Relaxed crystal structures

Pt5Bi8I3 (C2/m), relaxed in r2SCAN+rVV10:
{"group": "C2/m", "cell": {"a": 18.512, "b": 3.95, "c": 13.562, "beta": 113.08}, "sites": [["Pt", "2a", 0, 0, 0], ["Pt", "4i", 0.3459, 0, 0.6277], ["Pt", "4i", 0.4448, 0, 0.8427], ["Bi", "4i", 0.0194, 0, 0.2816], ["Bi", "4i", 0.1774, 0, 0.2293], ["Bi", "4i", 0.1822, 0, 0.5279], ["Bi", "4i", 0.3974, 0, 0.0225], ["I", "2d", 0, 0.5, 0.5], ["I", "4i", 0.1845, 0, 0.8293]]}

BaPt2Bi2 (P4/nmm), relaxed in r2SCAN+rVV10:
{"group": "P4/nmm", "origin": 2, "cell": {"a": 4.926, "c": 10.733}, "sites": [["Ba", "2c", 0.25, 0.25, 0.2399], ["Pt", "2a", 0.75, 0.25, 0], ["Pt", "2c", 0.25, 0.25, 0.6228], ["Bi", "2b", 0.75, 0.25, 0.5], ["Bi", "2c", 0.25, 0.25, 0.8787]]}

BaScPt2Bi2 (P3m1), relaxed in r2SCAN+rVV10:
{"group": "P3m1", "cell": {"a": 4.659, "c": 17.238}, "sites": [["Pt", "1a", 0, 0, 0], ["Bi", "1b", "1/3", "2/3", 0.0333], ["Sc", "1a", 0, 0, 0.147], ["Pt", "1b", "1/3", "2/3", 0.1972], ["Bi", "1c", "2/3", "1/3", 0.2496], ["Sc", "1b", "1/3", "2/3", 0.361], ["Pt", "1c", "2/3", "1/3", 0.4083], ["Bi", "1a", 0, 0, 0.4641], ["Ba", "1c", "2/3", "1/3", 0.6086], ["Pt", "1a", 0, 0, 0.7517], ["Bi", "1b", "1/3", "2/3", 0.7405], ["Ba", "1c", "2/3", "1/3", 0.881]]}

RbPt3Bi2 (I4/mmm), relaxed in r2SCAN+rVV10:
{"group": "I4/mmm", "cell": {"a": 4.388, "c": 17.036}, "sites": [["Rb", "2a", 0, 0, 0], ["Pt", "2b", 0, 0, 0.5], ["Pt", "4d", 0, 0.5, 0.25], ["Bi", "4e", 0, 0, 0.3457]]}

Pt3Bi2Te2 (R-3m), relaxed in r2SCAN+rVV10:
{"group": "R-3m", "cell": {"a": 4.035, "c": 36.338}, "sites": [["Pt", "3a", 0, 0, 0], ["Pt", "6c", 0, 0, 0.1485], ["Te", "6c", 0, 0, 0.2952], ["Bi", "6c", 0, 0, 0.4439]]}

Pt4SiBi2 (P4/nmm), relaxed in r2SCAN+rVV10:
{"group": "P4/nmm", "origin": 2, "cell": {"a": 3.944, "c": 18.433}, "sites": [["Pt", "2a", 0.75, 0.25, 0], ["Pt", "4f", 0.75, 0.25, 0.1568], ["Pt", "2b", 0.75, 0.25, 0.5], ["Si", "2c", 0.25, 0.25, 0.0803], ["Bi", "2c", 0.25, 0.25, 0.735], ["Bi", "2c", 0.25, 0.25, 0.3945]]}

Pt2BiTe (R-3m), relaxed in r2SCAN+rVV10:
{"group": "R-3m", "cell": {"a": 4.01, "c": 41.238}, "sites": [["Pt", "3a", 0, 0, 0], ["Pt", "3b", 0, 0, 0.5], ["Pt", "6c", 0, 0, 0.1337], ["Te", "6c", 0, 0, 0.2996], ["Bi", "6c", 0, 0, 0.4321]]}

Pt5Sn2Bi4 (R-3m), relaxed in LDA:
{"group": "R-3m", "cell": {"a": 4.009, "c": 53.606}, "sites": [["Pt", "3a", 0, 0, 0], ["Pt", "6c", 0, 0, 0.0518], ["Pt", "6c", 0, 0, 0.1552], ["Sn", "6c", 0, 0, 0.3595], ["Bi", "6c", 0, 0, 0.253], ["Bi", "6c", 0, 0, 0.4624]]}

Pt2AuBi2Te2 (R3m), relaxed in LDA:
{"group": "R3m", "cell": {"a": 4.04, "c": 35.537}, "sites": [["Pt", "3a", 0, 0, 0], ["Pt", "3a", 0, 0, 0.1472], ["Au", "3a", 0, 0, 0.8509], ["Te", "3a", 0, 0, 0.2953], ["Te", "3a", 0, 0, 0.7043], ["Bi", "3a", 0, 0, 0.4427], ["Bi", "3a", 0, 0, 0.5584]]}

RhPt2Bi2Te2 (R3m), relaxed in r2SCAN+rVV10:
{"group": "R3m", "cell": {"a": 4.049, "c": 35.645}, "sites": [["Pt", "3a", 0, 0, 0], ["Pt", "3a", 0, 0, 0.1519], ["Rh", "3a", 0, 0, 0.8499], ["Te", "3a", 0, 0, 0.2945], ["Te", "3a", 0, 0, 0.7051], ["Bi", "3a", 0, 0, 0.446], ["Bi", "3a", 0, 0, 0.5543]]}

PdPt2Bi2Te2 (R3m), relaxed in r2SCAN+rVV10:
{"group": "R3m", "cell": {"a": 4.039, "c": 36.059}, "sites": [["Pt", "3a", 0, 0, 0], ["Pt", "3a", 0, 0, 0.1496], ["Pd", "3a", 0, 0, 0.8519], ["Te", "3a", 0, 0, 0.2948], ["Te", "3a", 0, 0, 0.7049], ["Bi", "3a", 0, 0, 0.4447], ["Bi", "3a", 0, 0, 0.5561]]}
